Relaxed structures from a DFT study of these cases:
- Al on Zn's site with added H near the interface of amorphous Al2O3 on amorphous InGaZn4O7
- Al on Zn's site near the interface of amorphous Al2O3 on amorphous InGaZn4O7

They can include metastable forms and reference structures, such as a clean host or a free molecule. Learned potentials proposed many of the starting structures, and made any amorphous part.

A periodic cell (Al53Ga11HIn11O155Zn43, charge +4), relaxed in r2SCAN:
274
Lattice="11 0 0 0 11 0 0 0 25.5228" pbc="T T T"
O 2.191 0.303 0.067
Al 3.63 1.34 0.062
Zn 0.575 1.352 0.131
Zn 3.599 4.339 0.09
O 5.547 3.905 0.182
Zn 2.41 6.822 0.153
O 8.563 7.739 0.193
Al 10.685 4.597 0.353
Zn 10.551 7.898 0.443
Zn 5.113 8.646 0.38
Ga 6.661 0.504 0.511
In 7.53 5.818 0.62
O 7.005 9.727 0.588
O 3.224 8.779 0.758
Zn 8.621 2.341 1.382
O 3 5.601 1.452
O 6.017 7.198 1.481
O 3.969 1.893 1.722
O 10.442 1.6 1.796
O 7.767 4.035 2.048
O 6.899 1.365 2.124
In 7.751 8.461 2.111
O 10.844 4.495 2.158
O 0.836 7.641 2.159
In 5.738 3.2 2.277
Zn 4.45 6.518 2.4
Zn 1.338 5.76 2.533
Zn 2.38 8.859 2.537
Zn 10.725 10.9 2.613
O 8.745 6.681 2.678
O 9.561 9.404 2.936
Ga 3.059 0.971 3.035
O 1.686 10.663 3.022
Zn 0.31 2.788 3.175
O 4.821 4.848 3.345
Zn 10.44 7.663 3.531
In 8.943 4.84 3.622
O 3.787 7.919 3.674
O 6.976 9.648 3.656
O 4.384 0.004 3.87
Zn 6.32 0.647 3.877
O 2.14 2.392 3.873
O 5.68 2.505 4.372
Zn 5.325 8.904 4.423
O 1.894 5.525 4.472
Ga 8.725 10.084 4.513
O 10.293 0.265 4.717
O 10.174 3.41 4.729
In 3.339 3.897 4.673
Zn 5.71 5.755 4.809
Zn 1.022 10.368 4.939
O 0.815 8.43 4.96
Zn 2.509 7.379 5.065
O 9.886 6.404 5.155
O 7.553 5.043 5.267
O 7.712 0.42 5.439
O 6.32 7.374 5.589
Zn 4.211 0.28 5.745
In 0.336 4.853 5.774
Zn 9.405 1.557 5.936
Ga 8.095 6.857 5.935
O 8.767 8.825 5.931
In 6.501 3.321 6.128
O 4.624 4.649 6.088
O 5.295 9.745 6.22
O 2.345 10.97 6.297
O 1.797 3.527 6.637
In 10.644 7.965 6.672
Zn 7.181 10.046 6.757
O 3.099 7.982 6.884
H 5.924 0.957 7.037
O 5.141 1.529 7
Zn 1.514 1.599 6.987
O 8.163 2.44 7.162
Zn 5.233 8.141 7.293
O 0.579 6.167 7.449
Al 2.472 9.568 7.48
O 10.685 1.435 7.571
O 8.758 6.928 7.749
O 0.737 9.348 7.779
Zn 4.663 5.046 7.982
O 6.268 4.026 8.173
Zn 2.324 6.759 8.239
Ga 1.964 3.781 8.503
O 5.535 6.717 8.515
Zn 9.751 2.858 8.575
O 6.82 9.503 8.553
Zn 4.152 1.05 8.684
O 3.538 10.197 8.731
Zn 10.995 10.885 8.733
Zn 7.039 2.398 8.848
O 2.505 2.044 8.858
Zn 7.287 5.621 8.872
Zn 10.248 5.702 8.952
O 3.089 5.093 9.085
O 8.784 4.461 9.33
In 8.464 8.431 9.323
O 0.384 3.969 9.404
O 9.509 10.159 9.785
O 5.69 1.333 9.873
O 2.368 7.689 9.874
O 8.59 2.046 10.083
O 10.374 7.168 10.238
Zn 5.845 10.209 10.175
O 1.138 10.973 10.334
Zn 5.493 7.24 10.377
O 7.494 6.996 10.465
In 2.837 9.58 10.7
Ga 8.592 0.414 10.907
In 2.132 1.703 11.015
Ga 1.037 7.258 11.041
Ga 8.424 3.683 11.126
Zn 3.446 5.107 11.221
O 4.79 8.861 11.171
O 6.585 3.882 11.292
Ga 5.396 2.444 11.352
O 3.699 3.176 11.405
Zn 0.406 4.387 11.379
Zn 10.796 10 11.505
O 7.207 10.438 11.48
O 3.548 0.307 11.734
O 9.609 4.939 11.846
Zn 8.94 6.906 11.807
O 4.919 6.145 11.937
O 1.682 5.768 12.024
O 1.196 8.793 12.046
O 0.718 2.671 12.182
O 9.8 0.433 12.274
O 9.432 8.643 12.643
Zn 6.44 5.276 12.755
O 8.443 2.635 12.858
Zn 4.764 7.864 12.967
O 5.633 1.627 13.088
Zn 7.8 9.594 13.099
Ga 10.184 2.025 13.194
Al 4.145 0.508 13.367
O 7.987 6.224 13.597
Zn 0.032 8.555 13.73
Zn 9.658 5.275 13.82
O 3.027 7.525 13.852
Al 2.014 6.063 13.998
Ga 7.112 2.394 14.102
Zn 4.327 3.239 14.072
O 6.358 8.352 14.078
O 3.196 1.651 14.207
Zn 1.587 2.681 14.152
O 2.732 4.414 14.201
O 0.22 6.645 14.224
O 6.184 4.056 14.323
O 4.239 9.975 14.307
O 0.231 1.25 14.449
O 10.491 3.7 14.398
O 7.207 10.681 14.608
O 1.26 9.618 14.834
Al 2.879 8.906 14.936
Al 7.548 7.316 14.961
Al 5.794 9.789 15.261
Al 0.371 10.973 15.563
O 7.826 1.911 15.749
O 9.027 7.792 15.828
O 9.715 10.39 15.933
Al 8.147 0.198 15.979
O 4.345 5.671 16.013
O 1.841 5.997 15.962
O 4.568 3.236 16.14
Al 10.757 3.742 16.118
Al 2.94 4.427 16.125
Al 5.906 4.756 16.056
Al 0.208 6.693 16.059
O 1.494 3.235 16.248
O 6.704 6.403 16.179
O 5.318 0.16 16.549
O 10.141 5.394 16.592
O 3.188 8.388 16.584
O 6.413 8.92 16.687
O 7.426 4.184 16.968
O 0.326 8.185 17.049
Al 9.708 8.939 16.969
O 0.875 0.534 17.087
Al 4.83 1.778 17.11
O 9.849 2.858 17.269
Al 3.509 6.519 17.393
Al 7.956 2.525 17.53
Al 1.616 2 17.553
Al 8.626 5.328 17.587
O 7.74 0.066 17.72
Al 6.413 7.468 17.782
Al 1.91 8.648 17.83
O 3.279 1.532 17.937
O 3.047 4.736 17.914
Al 6.095 10.261 17.981
O 6.159 2.371 18.181
O 5.021 6.545 18.422
O 7.799 6.598 18.505
O 2.41 7.19 18.62
O 9.463 9.441 18.655
O 2.21 10.055 18.809
O 1.099 2.955 18.933
O 8.767 1.922 19.121
Al 10.199 3.067 19.142
O 9.193 4.581 19.136
O 5.957 8.819 19.058
O 5.106 0.155 19.323
Al 8.941 0.156 19.252
Al 3.341 0.346 19.258
Al 2.516 4.195 19.509
Al 5.754 3.107 19.72
O 6.46 4.708 20.047
O 3.949 3.115 20.1
O 1.128 5.299 20.068
Al 5.185 5.938 20.08
O 0.715 8.418 20.12
Al 9.983 8.521 20.058
Al 8.166 5.622 20.169
O 10.672 0.265 20.26
Al 2 6.967 20.331
O 9.279 7.021 20.45
Al 1.17 10.151 20.422
O 3.562 5.581 20.631
Al 5.03 8.653 20.564
O 7.753 10.797 20.557
O 2.448 0.418 20.787
Al 6.113 0.353 20.884
O 10.544 3.028 20.967
O 3.29 8.351 20.957
O 5.919 2.083 21.147
O 5.843 7.167 21.185
Al 0.566 4.376 21.435
Al 10.749 1.425 21.691
O 9.527 9.195 21.651
O 5.281 9.99 21.661
Al 4.278 2.637 21.849
O 8.375 5.556 22.033
O 2.181 3.787 22.069
O 1.817 6.644 22.139
Al 9.012 7.312 22.188
Al 8.403 10.484 22.232
O 0.955 10.067 22.358
O 9.234 1.126 22.53
Al 3.285 5.352 22.514
Al 2.361 0.321 22.579
Al 2.949 8.103 22.729
O 3.969 1.157 22.773
O 4.711 4.097 22.815
O 6.83 0.33 22.986
O 1.077 1.61 22.968
O 10.789 4.834 22.976
O 7.622 7.948 23.009
Al 5.96 7.244 23.079
O 4.19 6.866 23.158
Al 8.961 4.584 23.344
O 10.411 7.503 23.29
O 7.554 3.391 23.402
Al 10.612 9.32 23.379
Al 5.07 10.574 23.393
Al 7.896 1.668 23.543
O 3.252 9.864 23.503
Al 0.779 6.37 23.643
Al 1.659 3.273 23.784
O 8.963 9.951 23.908
Al 6.04 4.224 23.991
O 2.314 5.124 24.125
O 5.756 8.88 24.101
O 6.504 5.898 24.208
O 1.905 7.894 24.202
Al 7.707 8.886 24.559
O 3.025 2.725 24.776
Al 2.123 9.567 25.026
O 5.057 0.413 25.103
O 0.407 3.189 25.108
O 9.076 4.748 25.131
O 0.295 9.555 25.108
O 8.023 1.481 25.271
O 0.372 6.158 25.446

A periodic cell (Al53Ga11HIn11O155Zn43), relaxed in r2SCAN:
274
Lattice="11 0 0 0 11 0 0 0 25.5228" pbc="T T T"
Al 3.603 1.335 0.023
Zn 3.545 4.387 0.047
Zn 0.538 1.327 0.166
O 5.484 3.866 0.159
O 8.534 7.738 0.176
Al 10.662 4.565 0.348
Zn 2.223 6.935 0.367
Zn 10.487 7.882 0.44
Zn 5.066 8.608 0.373
Ga 6.619 0.487 0.508
O 6.985 9.717 0.589
In 7.534 5.797 0.668
O 3.186 8.825 0.778
Zn 8.59 2.307 1.414
O 5.969 7.186 1.44
O 2.971 5.585 1.454
O 3.942 1.823 1.694
O 10.398 1.546 1.783
O 6.831 1.356 2.119
O 7.709 3.968 2.053
O 10.833 4.444 2.139
O 0.847 7.578 2.098
In 7.699 8.428 2.137
In 5.658 3.178 2.279
Zn 4.442 6.482 2.414
Zn 1.33 5.667 2.603
O 8.648 6.574 2.566
Zn 2.351 8.845 2.597
Zn 10.647 10.871 2.692
Ga 3.041 0.917 3.027
O 9.5 9.336 2.953
O 1.651 10.646 2.966
Zn 0.311 2.736 3.168
O 4.856 4.84 3.358
Zn 10.455 7.652 3.518
In 8.916 4.782 3.626
O 3.769 7.89 3.658
O 6.917 9.566 3.693
Zn 6.319 0.574 3.825
O 2.135 2.349 3.852
O 4.363 10.912 3.873
Zn 5.212 8.957 4.436
O 5.386 2.431 4.459
O 1.917 5.476 4.484
Ga 8.668 10.017 4.609
O 10.299 0.179 4.725
O 10.153 3.323 4.708
In 3.38 3.839 4.72
Zn 5.739 5.757 4.851
O 0.881 8.433 4.858
Zn 1.07 10.394 4.942
O 9.923 6.328 5.031
Zn 2.535 7.308 5.086
O 7.705 0.479 5.296
O 7.553 4.992 5.293
Zn 4.321 0.773 5.616
O 6.386 7.417 5.556
Zn 9.467 1.64 5.831
In 0.339 4.796 5.792
Ga 8.179 6.849 5.884
O 8.912 8.695 5.879
O 4.658 4.691 6.117
O 2.463 0.049 6.211
In 6.454 3.249 6.203
O 5.249 9.842 6.322
O 1.899 3.539 6.632
In 10.765 7.992 6.609
O 3.07 8.03 6.823
Zn 6.899 0.065 7.026
Zn 1.572 1.621 6.97
O 5.379 1.462 7.083
H 4.685 10.017 7.109
O 8.135 2.29 7.196
Zn 5.817 8.19 7.312
O 0.619 6.212 7.427
Al 2.505 9.627 7.384
O 10.743 1.503 7.537
O 8.715 6.868 7.734
O 0.776 9.461 7.694
Zn 4.71 5.113 7.994
O 6.285 4.046 8.237
Zn 2.41 6.814 8.201
Zn 9.711 2.87 8.505
Ga 2.014 3.827 8.5
O 5.604 6.771 8.533
O 6.856 9.679 8.465
Zn 4.224 1.15 8.603
O 3.629 10.241 8.609
Zn 0.019 10.957 8.692
Zn 7.35 5.642 8.837
O 2.578 2.105 8.896
Zn 6.998 2.37 8.865
Zn 10.302 5.716 8.919
O 3.135 5.143 9.114
In 8.507 8.503 9.169
O 8.834 4.474 9.331
O 0.443 4.008 9.414
O 9.55 10.2 9.764
O 5.679 1.337 9.948
O 2.422 7.735 9.851
O 8.6 2.065 10.092
O 10.445 7.18 10.215
Zn 5.895 10.261 10.195
O 1.21 0.008 10.267
O 7.561 7.12 10.42
Zn 5.566 7.289 10.388
In 2.884 9.638 10.621
Ga 8.64 0.437 10.919
In 2.161 1.745 11.003
Ga 1.099 7.289 11.022
Ga 8.458 3.708 11.106
Zn 3.483 5.147 11.201
O 4.821 8.909 11.162
O 6.622 3.907 11.328
Ga 5.426 2.476 11.389
Zn 0.44 4.428 11.361
Zn 10.854 10.025 11.441
O 3.739 3.222 11.508
O 7.25 10.479 11.509
Zn 8.998 6.963 11.741
O 3.546 0.331 11.753
O 9.634 4.972 11.838
O 4.959 6.186 11.932
O 1.723 5.805 12.038
O 1.248 8.826 12.024
O 9.88 0.467 12.249
O 0.755 2.712 12.196
O 9.456 8.656 12.645
Zn 6.477 5.315 12.758
O 8.464 2.65 12.871
Zn 4.759 7.895 12.955
O 5.656 1.637 13.122
Zn 7.827 9.577 13.1
Ga 10.21 2.055 13.184
Al 4.152 0.534 13.377
O 8.004 6.254 13.599
Zn 0.069 8.589 13.681
Zn 9.682 5.328 13.794
O 3.04 7.551 13.865
Zn 4.322 3.27 14.036
Al 2.033 6.089 14.011
Ga 7.128 2.436 14.11
O 6.352 8.341 14.095
O 3.206 1.66 14.236
Zn 1.603 2.704 14.153
O 2.737 4.441 14.221
O 0.247 6.68 14.235
O 6.194 4.085 14.32
O 4.25 9.992 14.302
O 10.498 3.755 14.396
O 0.215 1.306 14.48
O 7.226 10.647 14.628
O 1.264 9.655 14.817
Al 2.879 8.939 14.931
Al 7.567 7.32 14.971
Al 5.796 9.776 15.257
Al 0.383 0.01 15.565
O 7.808 1.904 15.762
O 9.034 7.838 15.838
Al 8.148 0.198 15.988
Al 5.904 4.783 16.046
O 4.354 5.691 16.008
O 1.854 6.023 15.991
O 9.729 10.43 15.957
O 4.585 3.239 16.129
Al 10.757 3.772 16.112
Al 2.977 4.433 16.14
Al 0.218 6.712 16.063
O 6.816 6.38 16.227
O 1.497 3.262 16.253
O 5.318 0.162 16.549
O 10.121 5.428 16.594
O 3.195 8.44 16.58
O 6.354 8.901 16.699
O 7.401 4.164 16.971
Al 9.734 8.968 16.965
O 0.92 0.524 17.079
Al 4.832 1.786 17.096
O 0.342 8.206 17.053
O 9.85 2.865 17.246
Al 3.502 6.488 17.4
Al 1.615 2.001 17.532
Al 7.956 2.544 17.527
Al 8.55 5.381 17.536
O 7.733 0.018 17.724
Al 6.412 7.461 17.795
Al 1.935 8.669 17.821
O 3.285 1.541 17.938
O 3.07 4.719 17.93
Al 6.073 10.248 17.978
O 6.159 2.342 18.192
O 5.014 6.558 18.433
O 7.776 6.605 18.567
O 2.411 7.202 18.614
O 9.476 9.428 18.666
O 2.224 10.037 18.85
O 1.086 2.939 18.926
O 8.774 1.904 19.097
Al 10.19 3.074 19.105
O 9.162 4.577 19.089
O 5.976 8.822 19.079
Al 8.934 0.14 19.241
O 5.086 0.14 19.326
Al 3.325 0.354 19.259
Al 2.502 4.184 19.488
Al 5.731 3.088 19.715
O 6.443 4.684 20.045
O 3.931 3.09 20.104
O 1.119 5.296 20.058
Al 5.179 5.922 20.074
O 0.719 8.41 20.147
Al 9.992 8.499 20.064
Al 8.171 5.62 20.151
O 10.666 0.253 20.264
Al 2.008 6.962 20.326
Al 1.174 10.143 20.425
O 9.333 6.984 20.469
O 3.555 5.567 20.627
Al 5.029 8.633 20.566
O 7.749 10.799 20.555
O 2.438 0.423 20.799
Al 6.099 0.335 20.868
O 10.514 3.031 20.942
O 3.298 8.325 20.973
O 5.902 2.062 21.146
O 5.845 7.146 21.184
Al 0.548 4.371 21.418
O 9.508 9.181 21.646
Al 10.728 1.431 21.671
O 5.284 9.974 21.658
Al 4.255 2.616 21.845
O 2.162 3.764 22.039
O 8.348 5.541 22.023
O 1.815 6.633 22.135
Al 9.014 7.288 22.192
Al 8.393 10.477 22.23
O 0.937 10.062 22.368
O 9.22 1.123 22.527
Al 3.268 5.326 22.504
Al 2.335 0.312 22.592
Al 2.959 8.058 22.747
O 3.95 1.139 22.778
O 4.696 4.073 22.807
O 1.052 1.612 22.935
O 6.822 0.312 22.988
O 10.764 4.818 22.958
O 7.617 7.929 23.007
Al 5.961 7.205 23.081
O 4.197 6.817 23.154
Al 8.933 4.574 23.341
O 10.418 7.487 23.281
O 7.531 3.37 23.394
Al 10.599 9.302 23.381
Al 5.055 10.546 23.386
O 3.246 9.828 23.483
Al 7.88 1.652 23.551
Al 0.8 6.348 23.658
Al 1.629 3.262 23.768
O 8.947 9.939 23.901
Al 6.016 4.204 24
O 2.264 5.086 24.089
O 5.741 8.854 24.096
O 6.514 5.867 24.209
O 1.924 7.85 24.227
Al 7.684 8.876 24.561
O 3.001 2.732 24.759
Al 2.102 9.551 25.007
O 5.03 0.394 25.077
O 0.376 3.159 25.089
O 9.054 4.721 25.124
O 0.278 9.519 25.097
O 7.987 1.466 25.277
O 0.323 6.134 25.429
O 2.158 0.309 25.47

A periodic cell (Al53Ga11HIn11O155Zn43, charge +2), relaxed in r2SCAN:
274
Lattice="11 0 0 0 11 0 0 0 25.5228" pbc="T T T"
O 2.193 0.301 0.059
Zn 0.568 1.338 0.121
Al 3.629 1.339 0.06
Zn 3.6 4.348 0.077
O 5.542 3.888 0.181
Zn 2.396 6.834 0.173
O 8.565 7.742 0.181
Al 10.686 4.594 0.348
Zn 10.549 7.9 0.435
Zn 5.111 8.642 0.372
Ga 6.66 0.504 0.522
In 7.545 5.818 0.627
O 7.011 9.729 0.58
O 3.225 8.787 0.762
Zn 8.624 2.333 1.399
O 3.002 5.599 1.448
O 6.013 7.194 1.462
O 3.97 1.885 1.722
O 10.445 1.592 1.793
O 6.894 1.362 2.139
O 7.769 4.021 2.055
O 10.854 4.488 2.148
In 7.751 8.452 2.101
O 0.843 7.632 2.153
In 5.733 3.2 2.285
Zn 4.45 6.526 2.395
Zn 1.346 5.75 2.539
Zn 2.381 8.861 2.544
O 8.739 6.651 2.628
Zn 10.719 10.897 2.631
O 9.56 9.386 2.926
Ga 3.06 0.965 3.039
O 1.686 10.661 3.023
Zn 0.318 2.786 3.168
O 4.833 4.864 3.333
Zn 10.445 7.663 3.528
In 8.945 4.84 3.626
O 6.971 9.613 3.632
O 3.786 7.919 3.671
O 4.38 -0.001 3.874
Zn 6.307 0.657 3.901
O 2.146 2.394 3.864
O 5.62 2.533 4.392
Zn 5.33 8.903 4.427
O 1.913 5.514 4.465
Ga 8.702 10.08 4.501
O 10.287 0.254 4.699
O 10.187 3.418 4.713
In 3.376 3.875 4.674
Zn 5.714 5.761 4.807
Zn 1.01 10.366 4.949
O 0.819 8.424 4.954
O 9.888 6.4 5.126
Zn 2.515 7.37 5.067
O 7.557 5.045 5.267
O 7.688 0.401 5.418
O 6.325 7.375 5.589
Zn 4.209 0.271 5.753
In 0.352 4.851 5.764
Zn 9.401 1.564 5.927
Ga 8.098 6.865 5.937
O 8.774 8.816 5.913
In 6.499 3.331 6.149
O 4.618 4.686 6.089
O 5.289 9.74 6.222
O 2.341 10.969 6.296
O 1.806 3.526 6.632
In 10.642 7.967 6.67
Zn 7.181 10.066 6.767
O 3.089 7.982 6.878
H 5.922 0.97 7.036
O 5.13 1.529 7.002
Zn 1.517 1.597 7.005
O 8.159 2.453 7.156
Zn 5.235 8.149 7.302
O 0.577 6.167 7.43
Al 2.47 9.566 7.483
O 10.691 1.437 7.572
O 8.774 6.937 7.74
O 0.732 9.356 7.769
Zn 4.647 5.058 7.99
O 6.237 4.027 8.19
Zn 2.317 6.759 8.235
Ga 1.957 3.785 8.502
O 5.525 6.73 8.521
Zn 9.724 2.857 8.551
O 6.834 9.505 8.556
Zn 4.154 1.049 8.695
O 3.546 10.194 8.723
Zn 0.002 10.896 8.74
O 2.513 2.055 8.854
Zn 7.039 2.405 8.851
Zn 7.263 5.617 8.893
Zn 10.234 5.701 8.946
O 3.072 5.103 9.089
O 8.769 4.465 9.328
In 8.476 8.436 9.336
O 0.371 3.978 9.387
O 9.513 10.173 9.782
O 5.693 1.33 9.877
O 2.353 7.709 9.855
O 8.588 2.05 10.089
O 10.37 7.177 10.215
Zn 5.848 10.21 10.18
O 1.164 10.988 10.317
Zn 5.489 7.249 10.383
O 7.49 6.999 10.463
In 2.835 9.588 10.704
Ga 8.592 0.417 10.917
In 2.137 1.708 11.023
Ga 1.03 7.272 11.034
Ga 8.424 3.689 11.128
Zn 3.436 5.109 11.243
O 4.784 8.864 11.178
O 6.584 3.89 11.291
Ga 5.401 2.447 11.355
O 3.704 3.181 11.386
Zn 0.403 4.397 11.368
Zn 10.806 10.024 11.503
O 7.213 10.428 11.481
O 3.569 0.316 11.723
O 9.608 4.952 11.838
Zn 8.933 6.911 11.815
O 4.917 6.146 11.938
O 1.674 5.778 12.008
O 1.197 8.8 12.038
O 0.715 2.685 12.169
O 9.8 0.45 12.276
O 9.415 8.637 12.634
Zn 6.439 5.284 12.762
O 8.442 2.655 12.862
Zn 4.755 7.855 12.983
O 5.653 1.624 13.081
Zn 7.796 9.579 13.107
Ga 10.185 2.038 13.196
Al 4.159 0.516 13.36
O 7.982 6.223 13.605
Zn 0.012 8.565 13.714
Zn 9.658 5.285 13.819
O 3.013 7.535 13.848
Al 2.007 6.074 14.026
Ga 7.111 2.416 14.107
Zn 4.322 3.251 14.087
O 6.346 8.328 14.099
O 3.199 1.658 14.178
Zn 1.589 2.693 14.161
O 2.73 4.428 14.196
O 0.213 6.654 14.215
O 6.181 4.067 14.322
O 4.237 9.98 14.297
O 0.234 1.264 14.439
O 10.487 3.712 14.397
O 7.2 10.655 14.619
O 1.242 9.625 14.812
Al 2.863 8.92 14.926
Al 7.564 7.311 14.979
Al 5.782 9.771 15.267
Al 0.375 10.993 15.557
O 7.81 1.901 15.749
O 9.059 7.82 15.816
O 9.716 10.415 15.941
Al 8.139 0.193 15.98
O 4.345 5.686 16
O 1.819 6.002 15.962
O 4.575 3.229 16.138
Al 10.749 3.755 16.119
Al 2.957 4.439 16.14
Al 5.9 4.777 16.058
Al 0.183 6.705 16.054
O 1.493 3.248 16.246
O 6.815 6.372 16.232
O 5.311 0.153 16.552
O 10.102 5.406 16.577
O 3.193 8.421 16.571
O 6.391 8.903 16.697
O 7.396 4.15 16.978
Al 9.732 8.961 16.964
O 0.916 0.513 17.066
Al 4.83 1.779 17.111
O 0.338 8.192 17.056
O 9.848 2.843 17.253
Al 3.524 6.49 17.41
Al 1.608 1.988 17.532
Al 7.954 2.524 17.535
Al 8.547 5.364 17.543
O 7.736 0.044 17.723
Al 6.427 7.463 17.802
Al 1.933 8.661 17.82
O 3.279 1.54 17.943
O 3.065 4.728 17.923
Al 6.085 10.251 17.979
O 6.156 2.339 18.2
O 5.031 6.552 18.434
O 7.791 6.606 18.566
O 2.425 7.201 18.616
O 9.474 9.434 18.662
O 2.226 10.035 18.845
O 1.088 2.938 18.922
O 8.773 1.911 19.119
Al 10.193 3.071 19.115
O 9.176 4.577 19.094
O 5.981 8.824 19.077
Al 8.943 0.148 19.247
O 5.09 0.138 19.323
Al 3.329 0.347 19.255
Al 2.503 4.178 19.474
Al 5.74 3.101 19.72
O 3.937 3.109 20.111
O 6.456 4.694 20.057
O 1.139 5.291 20.067
Al 5.192 5.933 20.083
O 0.727 8.409 20.147
Al 9.999 8.505 20.06
Al 8.187 5.623 20.153
O 10.677 0.256 20.268
Al 2.02 6.961 20.326
Al 1.184 10.142 20.421
O 9.342 6.99 20.471
O 3.57 5.587 20.644
Al 5.036 8.652 20.569
O 7.754 10.804 20.56
O 2.446 0.43 20.797
Al 6.104 0.347 20.854
O 10.538 3.034 20.959
O 3.303 8.347 20.974
O 5.908 2.07 21.15
O 5.847 7.165 21.195
Al 0.57 4.373 21.429
O 9.52 9.188 21.648
Al 10.748 1.429 21.679
O 5.294 9.993 21.666
Al 4.267 2.63 21.849
O 8.364 5.55 22.031
O 2.179 3.778 22.077
O 1.823 6.638 22.142
Al 9.022 7.302 22.189
Al 8.404 10.486 22.229
O 0.958 10.064 22.368
O 9.238 1.128 22.532
Al 3.287 5.347 22.511
Al 2.358 0.318 22.583
Al 2.959 8.09 22.735
O 3.964 1.156 22.79
O 4.709 4.085 22.825
O 6.839 0.323 23.013
O 1.069 1.607 22.971
O 10.788 4.833 22.972
O 7.629 7.936 23.013
Al 5.965 7.231 23.08
O 4.196 6.852 23.177
Al 8.96 4.581 23.337
O 10.416 7.503 23.298
O 7.556 3.381 23.408
Al 10.615 9.319 23.379
Al 5.077 10.576 23.392
O 3.259 9.858 23.506
Al 7.902 1.661 23.555
Al 0.786 6.368 23.642
Al 1.655 3.271 23.784
O 8.968 9.951 23.904
Al 6.042 4.215 23.994
O 2.309 5.117 24.126
O 5.761 8.875 24.098
O 6.511 5.886 24.215
O 1.909 7.891 24.206
Al 7.707 8.889 24.551
O 3.014 2.725 24.787
Al 2.124 9.564 25.021
O 5.058 0.411 25.109
O 0.398 3.181 25.104
O 9.078 4.745 25.127
O 0.296 9.561 25.111
O 8.026 1.481 25.285
O 0.368 6.157 25.443
